Relaxed crystal structures

CaZnGeH (P4/nmm), relaxed in r2SCAN:
{"group": "P4/nmm", "origin": 2, "cell": {"a": 4.02, "c": 8.108}, "sites": [["Ca", "2c", 0.25, 0.25, 0.3618], ["Zn", "2a", 0.75, 0.25, 0], ["Ge", "2c", 0.25, 0.25, 0.8066], ["H", "2b", 0.75, 0.25, 0.5]]}

YScGeH (I4/mmm), relaxed in r2SCAN:
{"group": "I4/mmm", "cell": {"a": 4.145, "c": 16.327}, "sites": [["Y", "4e", 0, 0, 0.3172], ["Sc", "4c", 0, 0.5, 0], ["Ge", "4e", 0, 0, 0.1155], ["H", "4d", 0, 0.5, 0.25]]}

YTiGeH (I4/mmm), relaxed in r2SCAN:
{"group": "I4/mmm", "cell": {"a": 3.963, "c": 16.371}, "sites": [["Y", "4e", 0, 0, 0.3208], ["Ti", "4c", 0, 0.5, 0], ["Ge", "4e", 0, 0, 0.1101], ["H", "4d", 0, 0.5, 0.25]]}

ScVGeH (I4/mmm), relaxed in r2SCAN:
{"group": "I4/mmm", "cell": {"a": 3.681, "c": 15.344}, "sites": [["Sc", "4e", 0, 0, 0.3185], ["V", "4c", 0, 0.5, 0], ["Ge", "4e", 0, 0, 0.1149], ["H", "4d", 0, 0.5, 0.25]]}

ScAlGeH (P4/nmm), relaxed in r2SCAN:
{"group": "P4/nmm", "origin": 2, "cell": {"a": 3.821, "c": 7.645}, "sites": [["Sc", "2c", 0.25, 0.25, 0.3622], ["Al", "2a", 0.75, 0.25, 0], ["Ge", "2c", 0.25, 0.25, 0.7694], ["H", "2b", 0.75, 0.25, 0.5]]}

LaCoGeH (P4/nmm), relaxed in r2SCAN:
{"group": "P4/nmm", "origin": 2, "cell": {"a": 4.098, "c": 7.852}, "sites": [["La", "2c", 0.25, 0.25, 0.3237], ["Co", "2a", 0.75, 0.25, 0], ["Ge", "2c", 0.25, 0.25, 0.8507], ["H", "2b", 0.75, 0.25, 0.5]]}

ScCoGeH (P4/nmm), relaxed in r2SCAN:
{"group": "P4/nmm", "origin": 2, "cell": {"a": 3.745, "c": 6.906}, "sites": [["Sc", "2c", 0.25, 0.25, 0.3446], ["Co", "2a", 0.75, 0.25, 0], ["Ge", "2c", 0.25, 0.25, 0.8076], ["H", "2b", 0.75, 0.25, 0.5]]}

LaCoGeH (P4/nmm), relaxed in PBEsol:
{"group": "P4/nmm", "origin": 2, "cell": {"a": 3.991, "c": 7.865}, "sites": [["La", "2c", 0.25, 0.25, 0.3264], ["Co", "2a", 0.75, 0.25, 0], ["Ge", "2c", 0.25, 0.25, 0.8447], ["H", "2b", 0.75, 0.25, 0.5]]}

ScMoGeH (I4/mmm), relaxed in PBEsol:
{"group": "I4/mmm", "cell": {"a": 3.759, "c": 14.942}, "sites": [["Sc", "4e", 0, 0, 0.3204], ["Mo", "4c", 0, 0.5, 0], ["Ge", "4e", 0, 0, 0.1241], ["H", "4d", 0, 0.5, 0.25]]}

YNbGeH (I4/mmm), relaxed in PBEsol:
{"group": "I4/mmm", "cell": {"a": 3.931, "c": 16.111}, "sites": [["Y", "4e", 0, 0, 0.3196], ["Nb", "4c", 0, 0.5, 0], ["Ge", "4e", 0, 0, 0.1169], ["H", "4d", 0, 0.5, 0.25]]}

ScTaGeH (I4/mmm), relaxed in PBEsol:
{"group": "I4/mmm", "cell": {"a": 3.83, "c": 15.281}, "sites": [["Sc", "4e", 0, 0, 0.317], ["Ta", "4c", 0, 0.5, 0], ["Ge", "4e", 0, 0, 0.125], ["H", "4d", 0, 0.5, 0.25]]}

ZrTiGeH (I4/mmm), relaxed in r2SCAN:
{"group": "I4/mmm", "cell": {"a": 3.781, "c": 15.532}, "sites": [["Zr", "4e", 0, 0, 0.3192], ["Ti", "4c", 0, 0.5, 0], ["Ge", "4e", 0, 0, 0.1197], ["H", "4d", 0, 0.5, 0.25]]}
